Relaxed structures from a DFT study of F on O's site in amorphous InGaZnO4

They can include metastable forms and reference structures, such as a clean host or a free molecule. Learned potentials proposed many of the starting structures, and made any amorphous part.

A periodic cell (FGa24In24O95Zn24, charge +1), relaxed in r2SCAN:
168
Lattice="12.747 0 0 0 12.747 0 0 0 12.747" pbc="T T T"
O 2.609 4.339 0.029
O 6.806 2.956 0.105
In 7.056 10.159 0.139
In 8.676 1.824 0.155
O 9.906 3.476 0.216
O 3.81 7.003 0.236
O 6.789 5.761 0.281
O 10.409 6.964 0.301
O 8.275 12.332 0.303
Zn 5.098 2.051 0.492
O 5.985 8.382 0.552
Ga 10.019 11.521 0.56
O 11.307 0.097 0.7
O 9.076 9.687 0.685
In 3.37 11.627 0.654
In 0.23 3.214 0.785
O 0.985 6.7 1.112
O 1.551 12.629 1.12
Zn 3.894 8.717 1.293
O 12.577 10.283 1.384
O 4.017 0.814 1.529
Zn 6.988 7.155 1.644
Zn 3.407 4.046 1.77
Zn 6.711 4.323 1.756
Zn 10.17 4.033 2.003
Ga 10.35 6.977 2.12
Zn 12.49 12.196 2.145
O 1.815 2.961 2.223
O 5.111 3.274 2.194
O 8.199 1.713 2.3
O 11.624 2.746 2.337
Ga 2.215 1.132 2.366
O 7.024 10.384 2.353
O 3.89 10.47 2.423
In 7.775 12.465 2.43
O 11.285 5.519 2.635
O 9.644 11.512 2.58
O 8.548 7.33 2.703
O 8.361 4.527 2.82
In 8.96 9.439 2.856
O 3.436 7.82 2.985
O 10.925 8.505 2.954
Ga 12.432 9.524 3.037
In 1.513 6.842 3.099
Zn 5.104 1.582 3.238
O 6.18 6.124 3.167
Ga 5.479 10.644 3.336
O 0.603 0.846 3.442
O 3.026 5.197 3.39
Ga 4.459 6.452 3.682
O 5.989 12.447 3.671
O 1.117 8.795 3.946
O 12.082 11.11 3.903
O 3.254 1.511 3.985
Ga 11.925 2.134 4.044
In 8.332 2.823 4.108
Ga 7.978 5.98 4.152
Zn 2.972 9.628 4.152
In 2.291 3.454 4.51
In 10.204 11.635 4.647
F 8.38 0.155 4.722
In 11.409 5.252 4.697
O 5.1 9.546 4.729
O 10.253 3.335 4.795
O 6.497 2 4.891
O 0.52 6.277 4.864
O 8.98 9.855 4.881
Zn 0.442 12.348 4.91
O 0.255 3.424 5.001
O 9.665 6.394 4.972
O 2.351 11.485 4.999
O 11.21 0.771 5.095
Ga 3.169 0.34 5.412
O 7.526 4.541 5.412
Ga 6.531 0.205 5.476
O 4.464 6.897 5.452
O 3.929 3.604 5.805
O 7.343 7.222 5.811
Zn 5.831 3.57 5.861
Ga 5.734 8.222 5.856
In 0.564 7.92 6.128
In 9.499 8.182 6.087
O 11.541 8.956 6.111
O 4.782 12.62 6.088
O 2.176 1.327 6.599
Zn 3.74 5.522 6.56
O 2.252 9.062 6.627
Zn 9.701 3.812 6.688
Zn 1.854 10.892 6.831
O 10.138 11.671 6.756
O 0.172 12.008 6.817
O 11.442 4.922 6.865
Ga 0.208 3.822 6.992
O 1.923 4.529 7.024
Ga 7.306 5.694 7.054
O 7.094 12.219 7.115
Zn 11.724 10.506 7.178
In 10.88 0.852 7.271
O 5.627 4.931 7.35
O 9.287 2.102 7.56
O 12.526 2.131 7.593
O 5.529 8.86 7.553
Ga 8.587 11.314 7.703
In 3.147 2.84 7.81
O 8.401 9.478 7.824
Ga 1.027 0.593 7.998
O 8.637 4.772 8.008
O 10.142 7.232 7.983
In 5.138 12.331 8.103
O 3.456 6.773 8.198
O 0.33 7.174 8.262
In 3.598 8.875 8.253
O 4.739 1.646 8.381
O 2.245 11.918 8.446
Ga 11.585 5.975 8.501
O 7.009 6.784 8.761
Zn 9.967 8.968 8.94
O 0.138 4.482 8.976
In 1.821 5.71 9.056
O 11.645 9.943 9.061
O 11.976 0.301 9.218
In 5.11 5.861 9.182
O 4.604 10.665 9.25
O 1.788 1.818 9.31
In 6.816 8.88 9.309
O 9.386 11.761 9.306
In 8.721 2.844 9.445
O 3.44 4.307 9.365
In 8.901 6.298 9.582
Zn 0.266 8.547 9.726
O 2.139 9.342 9.754
In 12.579 2.515 9.899
O 6.678 3.292 9.943
Ga 5.537 1.905 10.023
Ga 11.24 11.535 10.042
O 6.087 0.13 10.073
Ga 2.076 11.186 10.134
O 10.679 3.119 10.181
O 10.893 5.987 10.259
O 8.834 8.284 10.424
O 5.073 7.878 10.512
Zn 8.067 12.279 10.632
O 6.953 10.461 10.761
O 8.571 1.348 10.915
O 8.618 4.735 10.945
O 1.97 6.716 10.921
Ga 5.18 11.432 10.872
Zn 2.527 1.304 11.058
O 0.484 11.337 11.1
Zn 3.684 4.019 11.237
O 5.289 5.224 11.155
Zn 3.17 8.355 11.216
O 3.247 12.186 11.198
O 4.287 2.155 11.419
Ga 10.537 4.448 11.472
Ga 6.937 4.336 11.599
O 12.347 8.384 11.554
O 10.515 10.85 11.607
O 0.721 1.904 11.851
In 10.24 8.73 11.931
Ga 5.465 6.892 12.147
O 12.295 4.659 12.231
Zn 0.146 0.073 12.331
Zn 12.261 6.595 12.444
Zn 0.675 9.762 12.521
Ga 2.228 6.127 12.644
O 2.68 9.642 12.662
O 5.328 11.337 12.691

A periodic cell (FGa24In24O95Zn24, charge +1), relaxed in HSE06:
168
Lattice="12.747 0 0 0 12.747 0 0 0 12.747" pbc="T T T"
O 2.657 4.354 0.022
O 6.8 2.961 0.093
In 7.044 10.158 0.138
In 8.653 1.835 0.159
O 9.884 3.472 0.217
O 3.805 7.03 0.183
O 6.772 5.759 0.274
O 10.407 6.998 0.322
O 8.274 12.355 0.323
Zn 5.084 2.055 0.484
O 5.993 8.38 0.544
Ga 10.005 11.535 0.55
O 11.32 0.069 0.709
O 9.065 9.709 0.677
In 3.377 11.625 0.651
In 0.215 3.194 0.781
O 1.004 6.675 1.129
O 1.571 12.633 1.113
Zn 3.897 8.716 1.283
O 12.634 10.269 1.415
O 4.022 0.806 1.539
Zn 6.981 7.141 1.643
Zn 6.705 4.317 1.742
Zn 3.389 4.047 1.785
Zn 10.168 4.037 1.997
Ga 10.332 6.99 2.137
Zn 12.511 12.173 2.142
O 1.803 2.952 2.198
O 5.102 3.269 2.179
O 8.185 1.718 2.308
O 11.626 2.751 2.336
O 7.029 10.394 2.348
Ga 2.218 1.136 2.361
O 3.908 10.471 2.422
In 7.784 12.471 2.436
O 9.637 11.515 2.588
O 11.253 5.529 2.651
O 8.536 7.352 2.706
O 8.345 4.537 2.82
O 10.918 8.522 2.946
In 8.959 9.453 2.85
O 3.433 7.8 2.965
In 1.515 6.84 3.111
Ga 12.434 9.518 3.055
Zn 5.098 1.583 3.236
O 6.17 6.134 3.176
Ga 5.492 10.644 3.341
O 0.607 0.839 3.433
O 3.018 5.19 3.416
Ga 4.453 6.453 3.694
O 6.003 12.446 3.674
O 1.126 8.788 3.948
O 12.078 11.102 3.915
O 3.245 1.525 3.99
Ga 11.942 2.128 4.032
In 8.324 2.846 4.099
Zn 2.969 9.645 4.114
Ga 7.964 5.988 4.155
In 2.298 3.455 4.536
In 10.209 11.637 4.644
F 8.381 0.143 4.728
In 11.391 5.254 4.701
O 5.109 9.541 4.725
O 10.237 3.345 4.796
O 6.511 2.007 4.892
O 0.491 6.295 4.856
O 9.006 9.848 4.874
Zn 0.446 12.344 4.904
O 0.267 3.413 4.996
O 9.656 6.404 4.966
O 2.364 11.497 5.004
O 11.208 0.778 5.084
Ga 3.177 0.351 5.418
O 7.517 4.551 5.41
Ga 6.537 0.216 5.472
O 4.455 6.901 5.456
O 3.931 3.599 5.826
O 7.336 7.225 5.815
Zn 5.835 3.572 5.876
Ga 5.728 8.222 5.864
In 0.562 7.911 6.144
In 9.513 8.181 6.076
O 11.549 8.945 6.129
O 4.791 12.642 6.091
O 2.185 1.322 6.613
Zn 3.747 5.52 6.576
Zn 9.698 3.808 6.696
O 2.219 9.06 6.671
O 10.136 11.683 6.748
Zn 1.855 10.9 6.827
O 0.168 12.01 6.808
O 11.447 4.914 6.859
Ga 0.208 3.815 6.99
O 1.921 4.514 7.019
Ga 7.312 5.702 7.053
O 7.096 12.221 7.109
Zn 11.716 10.512 7.179
In 10.889 0.853 7.254
O 5.632 4.951 7.358
O 9.314 2.102 7.587
O 12.526 2.125 7.589
O 5.517 8.843 7.566
Ga 8.589 11.314 7.694
In 3.141 2.834 7.822
O 8.399 9.483 7.823
Ga 1.021 0.585 7.999
O 8.634 4.776 8.004
O 10.141 7.223 7.971
In 5.157 12.344 8.096
O 3.446 6.775 8.212
O 0.328 7.159 8.268
In 3.591 8.874 8.258
O 4.731 1.642 8.393
Ga 11.587 5.966 8.495
O 2.211 11.908 8.456
O 7.023 6.79 8.766
Zn 9.966 8.953 8.929
O 0.143 4.471 8.969
In 1.817 5.701 9.06
O 11.638 9.941 9.06
O 11.967 0.292 9.207
In 5.113 5.893 9.171
O 4.592 10.693 9.226
O 1.778 1.816 9.308
In 6.829 8.872 9.302
O 9.376 11.755 9.299
O 3.438 4.315 9.352
In 8.741 2.826 9.462
In 8.909 6.29 9.576
Zn 0.268 8.543 9.736
O 2.152 9.338 9.766
In 12.577 2.505 9.885
O 6.704 3.263 9.947
Ga 5.544 1.899 10.022
Ga 11.224 11.531 10.029
O 6.09 0.125 10.07
Ga 2.076 11.181 10.14
O 10.69 3.101 10.199
O 10.888 5.961 10.242
O 8.856 8.271 10.423
O 5.088 7.88 10.499
Zn 8.061 12.282 10.619
O 6.941 10.443 10.758
O 8.582 1.342 10.929
O 8.623 4.735 10.94
O 1.949 6.701 10.92
Ga 5.177 11.425 10.857
Zn 2.528 1.302 11.05
O 5.318 5.234 11.121
O 0.489 11.333 11.104
Zn 3.715 4.031 11.221
Zn 3.166 8.342 11.224
O 3.247 12.183 11.197
O 4.29 2.159 11.408
Ga 10.54 4.437 11.473
Ga 6.945 4.333 11.585
O 12.335 8.387 11.563
O 10.511 10.856 11.603
O 0.708 1.907 11.845
In 10.235 8.741 11.935
Ga 5.474 6.898 12.131
Zn 0.15 0.07 12.331
O 12.274 4.66 12.268
Zn 12.253 6.603 12.486
Zn 0.676 9.767 12.522
Ga 2.231 6.122 12.64
O 2.689 9.654 12.664
O 5.324 11.329 12.674

A periodic cell (FGa24In24O95Zn24, charge -1), relaxed in r2SCAN:
168
Lattice="12.747 0 0 0 12.747 0 0 0 12.747" pbc="T T T"
O 2.618 9.676 0.029
O 3.803 7.083 0.147
In 8.919 1.829 0.159
O 7.014 2.984 0.168
O 10.24 3.46 0.208
In 7.037 10.206 0.174
O 8.315 12.246 0.19
O 6.812 5.799 0.289
O 10.438 6.955 0.314
Zn 5.295 1.844 0.597
O 5.979 8.399 0.576
Ga 10.051 11.434 0.572
O 11.211 0.158 0.657
O 9.051 9.621 0.688
In 3.355 11.664 0.709
In 12.728 3.249 0.795
O 3.378 1.106 0.855
O 1.017 6.709 1.094
Zn 4.002 8.795 1.313
O 12.203 10.247 1.282
O 1.355 12.399 1.267
Zn 3.318 3.977 1.692
Zn 6.687 4.33 1.74
Zn 6.96 7.17 1.681
O 5.861 0.57 2.01
O 5.049 3.35 2.114
Zn 10.063 3.981 2.066
Ga 10.322 6.977 2.133
Ga 2.038 1.17 2.242
O 1.659 3.031 2.209
Zn 12.308 12.25 2.182
O 8.683 1.719 2.288
In 7.748 12.586 2.279
O 11.546 2.751 2.427
O 7.018 10.457 2.382
O 4.02 10.6 2.498
O 9.607 11.509 2.548
O 11.235 5.497 2.633
O 8.527 7.311 2.731
O 8.313 4.476 2.864
O 3.461 7.816 2.929
In 8.899 9.454 2.858
O 10.879 8.473 3.039
Ga 12.353 9.543 2.982
In 1.529 6.885 3.073
O 6.166 6.1 3.178
Zn 5.166 1.797 3.317
O 2.988 5.199 3.357
O 0.542 0.905 3.478
Ga 5.601 10.839 3.571
Ga 4.435 6.422 3.66
O 3.246 1.46 3.802
O 1.12 8.872 3.811
O 12.03 11.134 3.871
Zn 3.016 9.682 4.04
Ga 11.883 2.159 4.119
In 8.344 2.706 4.131
Ga 7.945 5.924 4.178
In 2.277 3.429 4.434
F 8.414 0.231 4.611
In 10.137 11.667 4.629
In 11.418 5.258 4.694
O 5.075 9.424 4.671
O 6.472 1.84 4.846
O 10.25 3.336 4.835
O 0.508 6.34 4.835
O 8.964 9.845 4.891
Zn 0.408 12.347 4.901
O 0.259 3.46 5.026
O 9.638 6.342 5.004
O 2.309 11.504 4.967
O 11.196 0.766 5.14
Ga 3.128 0.378 5.321
Ga 6.414 12.582 5.261
O 7.499 4.44 5.434
O 4.421 6.832 5.439
O 3.926 3.523 5.741
O 7.308 7.148 5.802
Ga 5.691 8.16 5.846
Zn 5.832 3.414 5.905
In 0.58 7.942 6.139
In 9.5 8.167 6.067
O 11.55 8.96 6.094
O 4.698 12.673 6.089
Zn 3.743 5.447 6.542
O 2.173 1.355 6.561
Zn 9.724 3.802 6.701
O 2.238 9.084 6.664
O 10.119 11.657 6.746
Zn 1.871 10.925 6.805
O 0.162 12.026 6.822
O 11.477 4.936 6.865
Ga 0.243 3.828 7.01
O 1.971 4.525 7.045
Ga 7.29 5.627 7.048
O 7.064 12.137 7.027
Zn 11.719 10.513 7.162
In 10.911 0.819 7.311
O 5.607 4.868 7.355
O 5.527 8.801 7.548
O 9.334 2.093 7.588
O 12.552 2.137 7.61
Ga 8.561 11.302 7.691
O 8.406 9.457 7.82
In 3.156 2.814 7.856
Ga 1.062 0.623 8.004
O 8.656 4.759 8.009
O 10.156 7.236 7.956
In 5.19 12.39 8.07
O 3.462 6.793 8.191
O 4.845 1.717 8.348
O 0.354 7.2 8.256
In 3.605 8.902 8.282
O 2.237 11.925 8.43
Ga 11.619 6.003 8.475
O 7.023 6.761 8.74
Zn 9.979 8.965 8.93
O 0.177 4.501 8.969
O 11.656 9.942 9.047
In 1.854 5.724 9.072
O 11.97 0.297 9.231
In 5.113 5.889 9.166
O 4.64 10.698 9.186
In 6.822 8.876 9.304
O 9.368 11.754 9.293
O 1.844 1.797 9.358
O 3.475 4.328 9.379
In 8.821 2.819 9.478
In 8.914 6.285 9.559
Zn 0.306 8.561 9.748
O 2.167 9.396 9.801
In 12.686 2.52 9.939
Ga 5.626 1.91 10.014
O 6.805 3.274 9.972
Ga 11.234 11.528 10.037
O 6.143 0.123 10.059
Ga 2.057 11.26 10.139
O 10.781 3.162 10.162
O 10.925 6.041 10.221
O 8.847 8.262 10.406
O 5.091 7.901 10.497
Zn 8.124 12.253 10.721
O 6.95 10.439 10.767
Ga 5.174 11.432 10.837
O 8.729 1.328 10.939
O 1.937 6.78 10.903
O 8.715 4.758 10.996
O 5.395 5.239 11.124
O 0.46 11.358 11.108
Zn 3.825 3.993 11.236
O 3.255 12.188 11.191
Zn 3.153 8.413 11.291
O 4.487 2.184 11.443
Ga 10.648 4.52 11.428
Zn 2.662 1.35 11.597
Ga 7.022 4.325 11.629
O 12.348 8.419 11.555
O 10.498 10.821 11.582
O 0.701 1.904 11.95
In 10.235 8.711 11.931
O 12.427 4.74 12.143
Ga 5.491 6.91 12.131
Zn 0.118 0.063 12.371
Zn 12.306 6.656 12.463
Ga 2.243 6.129 12.601
Zn 0.629 9.829 12.573
O 5.247 11.244 12.643
O 2.672 4.369 12.688

A periodic cell (FGa24In24O95Zn24, charge -1), relaxed in HSE06:
168
Lattice="12.747 0 0 0 12.747 0 0 0 12.747" pbc="T T T"
O 2.634 9.673 0.027
O 3.808 7.08 0.129
In 8.879 1.861 0.162
O 6.998 2.998 0.156
O 10.19 3.474 0.207
In 7.026 10.204 0.171
O 8.299 12.256 0.189
O 6.8 5.801 0.277
O 10.437 6.992 0.339
Zn 5.295 1.846 0.605
O 5.983 8.398 0.568
Ga 10.022 11.458 0.555
O 11.228 0.126 0.668
O 9.043 9.643 0.68
In 3.364 11.651 0.704
In 0.005 3.236 0.792
O 3.393 1.088 0.866
O 1.034 6.689 1.112
Zn 4.002 8.784 1.308
O 12.268 10.224 1.316
O 1.379 12.402 1.26
Zn 3.317 3.977 1.698
Zn 6.682 4.338 1.729
Zn 6.956 7.163 1.676
O 5.873 0.57 2.015
O 5.05 3.35 2.117
Zn 10.076 4.004 2.058
Ga 2.046 1.162 2.245
O 1.666 3.017 2.199
Ga 10.306 6.997 2.154
Zn 12.334 12.198 2.168
O 8.664 1.723 2.281
In 7.748 12.587 2.275
O 11.563 2.773 2.415
O 7.019 10.459 2.377
O 4.027 10.598 2.495
O 9.597 11.517 2.547
O 11.215 5.52 2.654
O 8.516 7.337 2.734
O 8.306 4.489 2.861
O 3.46 7.799 2.922
In 8.898 9.473 2.855
O 10.868 8.492 3.043
Ga 12.36 9.53 3.011
In 1.534 6.882 3.087
O 6.159 6.108 3.182
Zn 5.17 1.793 3.316
O 2.982 5.193 3.374
O 0.543 0.899 3.466
Ga 5.606 10.835 3.57
Ga 4.431 6.419 3.67
O 3.243 1.466 3.811
O 1.132 8.859 3.824
O 12.025 11.124 3.885
Zn 3.021 9.686 4.026
Ga 11.898 2.159 4.099
In 8.343 2.728 4.111
Ga 7.935 5.933 4.18
In 2.287 3.423 4.443
F 8.41 0.22 4.611
In 10.139 11.676 4.622
In 11.405 5.263 4.7
O 5.076 9.426 4.676
O 6.49 1.854 4.837
O 10.241 3.346 4.826
O 0.488 6.355 4.835
O 8.991 9.845 4.886
Zn 0.412 12.346 4.89
O 0.274 3.451 5.017
O 9.631 6.356 4.999
O 2.321 11.516 4.974
O 11.189 0.778 5.123
Ga 3.139 0.385 5.33
Ga 6.424 12.594 5.262
O 7.497 4.451 5.43
O 4.415 6.832 5.443
O 3.926 3.523 5.75
O 7.299 7.152 5.804
Zn 5.834 3.425 5.902
Ga 5.684 8.161 5.853
In 9.52 8.17 6.054
O 11.561 8.95 6.113
O 4.712 12.697 6.094
In 0.577 7.929 6.16
O 2.18 1.35 6.568
Zn 3.747 5.444 6.556
Zn 9.718 3.802 6.701
O 2.21 9.082 6.701
O 10.115 11.673 6.74
Zn 1.867 10.931 6.8
O 0.157 12.03 6.806
O 11.484 4.928 6.858
Ga 0.246 3.82 7.002
O 1.97 4.511 7.048
Ga 7.292 5.638 7.045
O 7.069 12.141 7.029
Zn 11.709 10.523 7.16
In 10.914 0.826 7.289
O 5.612 4.888 7.361
O 9.356 2.099 7.61
O 12.546 2.133 7.597
O 5.515 8.788 7.561
Ga 8.565 11.302 7.688
O 8.404 9.462 7.821
In 3.145 2.807 7.867
O 10.158 7.228 7.945
Ga 1.052 0.618 7.996
O 8.652 4.77 8
In 5.21 12.401 8.066
O 3.454 6.795 8.207
O 0.352 7.186 8.263
In 3.598 8.901 8.284
O 4.826 1.708 8.367
O 2.199 11.917 8.437
Ga 11.62 5.99 8.471
O 7.031 6.766 8.749
Zn 9.977 8.95 8.921
O 0.181 4.492 8.964
O 11.647 9.943 9.044
In 1.851 5.714 9.077
O 11.957 0.29 9.215
In 5.114 5.909 9.158
O 4.62 10.726 9.165
O 1.823 1.802 9.338
In 6.833 8.865 9.298
O 9.356 11.751 9.294
O 3.473 4.333 9.368
In 8.835 2.806 9.492
In 8.92 6.28 9.551
Zn 0.304 8.563 9.752
O 2.175 9.392 9.805
In 12.684 2.51 9.924
Ga 5.623 1.904 10.02
O 6.82 3.245 9.973
Ga 11.216 11.526 10.024
O 6.143 0.118 10.061
Ga 2.056 11.257 10.142
O 10.791 3.139 10.182
O 10.918 6.01 10.205
O 8.871 8.249 10.408
O 5.099 7.898 10.491
Zn 8.114 12.264 10.717
O 6.934 10.417 10.759
Ga 5.171 11.423 10.823
O 1.932 6.762 10.906
O 8.731 1.334 10.956
O 8.712 4.755 10.977
O 5.412 5.245 11.098
O 0.466 11.352 11.11
Zn 3.839 4.002 11.224
O 3.253 12.18 11.194
Zn 3.152 8.4 11.287
O 4.484 2.189 11.441
Ga 10.646 4.506 11.429
Zn 2.674 1.337 11.633
Ga 7.023 4.327 11.608
O 12.339 8.413 11.559
O 10.502 10.824 11.582
O 0.703 1.903 11.946
In 10.234 8.723 11.937
Ga 5.495 6.913 12.119
O 12.402 4.738 12.182
Zn 0.12 0.057 12.369
Zn 12.296 6.66 12.507
Ga 2.248 6.127 12.604
Zn 0.637 9.822 12.569
O 5.247 11.24 12.628
O 2.695 4.377 12.687
